Relaxed structures from a DFT study of OH adsorbed on bare Cu(111)

They can include metastable forms and reference structures, such as a clean host or a free molecule. Learned potentials proposed many of the starting structures, and made any amorphous part.

A slab (Cu64HO), relaxed in rev-vdW-DF2 with the first 32 atoms held:
66
Lattice="10.204 0 0 -5.102 8.8369 0 0 0 23.3059" pbc="T T F"
Cu 0 1.473 5.066
Cu 2.551 1.473 5.066
Cu 5.102 1.473 5.066
Cu 7.653 1.473 5.066
Cu -1.276 3.682 5.066
Cu 1.276 3.682 5.066
Cu 3.826 3.682 5.066
Cu 6.378 3.682 5.066
Cu -2.551 5.891 5.066
Cu 0 5.891 5.066
Cu 2.551 5.891 5.066
Cu 5.102 5.891 5.066
Cu -3.826 8.1 5.066
Cu -1.276 8.1 5.066
Cu 1.276 8.1 5.066
Cu 3.826 8.1 5.066
Cu 1.276 0.737 7.15
Cu 3.826 0.737 7.15
Cu 6.378 0.737 7.15
Cu 8.928 0.737 7.15
Cu 0 2.946 7.15
Cu 2.551 2.946 7.15
Cu 5.102 2.946 7.15
Cu 7.653 2.946 7.15
Cu -1.276 5.155 7.15
Cu 1.276 5.155 7.15
Cu 3.826 5.155 7.15
Cu 6.378 5.155 7.15
Cu -2.551 7.364 7.15
Cu 0 7.364 7.15
Cu 2.552 7.364 7.15
Cu 5.102 7.364 7.15
Cu 2.526 0.015 9.21
Cu 5.078 0.014 9.2
Cu 7.62 0.014 9.2
Cu 10.174 0.013 9.207
Cu 1.246 2.226 9.215
Cu 3.8 2.223 9.212
Cu 6.346 2.244 9.238
Cu 8.898 2.222 9.206
Cu -0.027 4.438 9.205
Cu 2.523 4.437 9.207
Cu 5.084 4.44 9.239
Cu 7.616 4.439 9.236
Cu -1.321 6.637 9.238
Cu 1.247 6.649 9.2
Cu 3.814 6.635 9.238
Cu 6.349 6.632 9.24
Cu -1.269 3.679 11.24
Cu 3.753 3.679 11.244
Cu -3.86 8.165 11.244
Cu -0.034 1.492 11.28
Cu 2.512 1.495 11.28
Cu 5.056 1.468 11.266
Cu 7.632 1.471 11.266
Cu 6.338 3.601 11.324
Cu 1.241 3.702 11.28
Cu -0.009 5.912 11.266
Cu 2.49 5.915 11.27
Cu -2.499 5.966 11.326
Cu 4.981 5.961 11.33
Cu -1.295 8.143 11.266
Cu 1.241 8.121 11.272
Cu 3.776 8.142 11.27
O 6.354 5.169 12.597
H 6.372 5.158 13.57

A slab (Cu64HO), relaxed in vdW-DF2 with the first 32 atoms held:
66
Lattice="10.6168 0 0 -5.3084 9.1944 0 0 0 24.2489" pbc="T T F"
Cu 0 1.533 5.271
Cu 2.655 1.533 5.271
Cu 5.308 1.533 5.271
Cu 7.963 1.533 5.271
Cu -1.327 3.831 5.271
Cu 1.327 3.831 5.271
Cu 3.981 3.831 5.271
Cu 6.636 3.831 5.271
Cu -2.655 6.13 5.271
Cu 0 6.13 5.271
Cu 2.655 6.13 5.271
Cu 5.308 6.13 5.271
Cu -3.981 8.428 5.271
Cu -1.327 8.428 5.271
Cu 1.327 8.428 5.271
Cu 3.981 8.428 5.271
Cu 1.327 0.766 7.439
Cu 3.981 0.766 7.439
Cu 6.636 0.766 7.439
Cu 9.289 0.766 7.439
Cu 0 3.065 7.439
Cu 2.655 3.065 7.439
Cu 5.308 3.065 7.439
Cu 7.963 3.065 7.439
Cu -1.327 5.363 7.439
Cu 1.327 5.363 7.439
Cu 3.981 5.363 7.439
Cu 6.636 5.363 7.439
Cu -2.655 7.662 7.439
Cu 0 7.662 7.439
Cu 2.655 7.662 7.439
Cu 5.308 7.662 7.439
Cu 2.641 0.009 9.578
Cu 5.298 0.006 9.563
Cu 7.939 0.006 9.562
Cu 10.596 0.007 9.573
Cu 1.307 2.309 9.584
Cu 3.967 2.305 9.579
Cu 6.616 2.334 9.614
Cu 9.269 2.304 9.572
Cu -0.016 4.612 9.571
Cu 2.637 4.611 9.573
Cu 5.307 4.615 9.626
Cu 7.932 4.614 9.626
Cu -1.367 6.894 9.614
Cu 1.31 6.913 9.562
Cu 3.985 6.893 9.613
Cu 6.619 6.888 9.627
Cu -0.017 1.543 11.747
Cu 2.628 1.547 11.743
Cu 5.272 1.505 11.724
Cu 7.967 1.511 11.728
Cu -1.284 3.807 11.689
Cu 1.309 3.841 11.747
Cu 3.906 3.808 11.693
Cu 0.021 6.138 11.728
Cu 2.594 6.146 11.733
Cu 1.309 8.44 11.733
Cu -3.998 8.505 11.693
Cu -1.322 8.474 11.724
Cu 3.938 8.473 11.733
Cu 6.606 3.67 11.813
Cu -2.528 6.236 11.815
Cu 5.139 6.228 11.818
O 6.625 5.369 13.004
H 6.635 5.364 13.975

A slab (Cu64HO), relaxed in RPBE with the first 32 atoms held:
66
Lattice="10.3882 0 0 -5.1941 8.9965 0 0 0 23.7268" pbc="T T F"
Cu 0 1.5 5.158
Cu 2.598 1.5 5.158
Cu 5.194 1.5 5.158
Cu 7.792 1.5 5.158
Cu -1.299 3.749 5.158
Cu 1.299 3.749 5.158
Cu 3.895 3.749 5.158
Cu 6.493 3.749 5.158
Cu -2.598 5.998 5.158
Cu 0 5.998 5.158
Cu 2.598 5.998 5.158
Cu 5.194 5.998 5.158
Cu -3.895 8.247 5.158
Cu -1.299 8.247 5.158
Cu 1.299 8.247 5.158
Cu 3.895 8.247 5.158
Cu 1.299 0.75 7.279
Cu 3.895 0.75 7.279
Cu 6.493 0.75 7.279
Cu 9.089 0.75 7.279
Cu 0 2.999 7.279
Cu 2.598 2.999 7.279
Cu 5.194 2.999 7.279
Cu 7.792 2.999 7.279
Cu -1.299 5.248 7.279
Cu 1.299 5.248 7.279
Cu 3.895 5.248 7.279
Cu 6.493 5.248 7.279
Cu -2.598 7.497 7.279
Cu 0 7.497 7.279
Cu 2.598 7.497 7.279
Cu 5.194 7.497 7.279
Cu 2.571 0.016 9.374
Cu 5.169 0.015 9.363
Cu 7.756 0.015 9.363
Cu 10.356 0.015 9.369
Cu 1.268 2.267 9.378
Cu 3.869 2.264 9.374
Cu 6.461 2.288 9.405
Cu 9.058 2.263 9.369
Cu -0.028 4.519 9.369
Cu 2.568 4.518 9.369
Cu 5.175 4.521 9.406
Cu 7.752 4.521 9.403
Cu -1.348 6.755 9.405
Cu 1.268 6.77 9.363
Cu 3.884 6.754 9.404
Cu 6.463 6.752 9.406
Cu -1.29 3.743 11.434
Cu 3.817 3.743 11.438
Cu -3.931 8.317 11.438
Cu -0.036 1.52 11.475
Cu 2.557 1.523 11.475
Cu 5.146 1.496 11.462
Cu 7.767 1.499 11.462
Cu 6.451 3.67 11.532
Cu 1.263 3.77 11.475
Cu -0.012 6.018 11.462
Cu 2.533 6.022 11.465
Cu -2.55 6.072 11.532
Cu 5.069 6.07 11.532
Cu -1.32 8.29 11.462
Cu 1.261 8.268 11.467
Cu 3.842 8.29 11.464
O 6.458 5.268 12.833
H 6.468 5.261 13.803
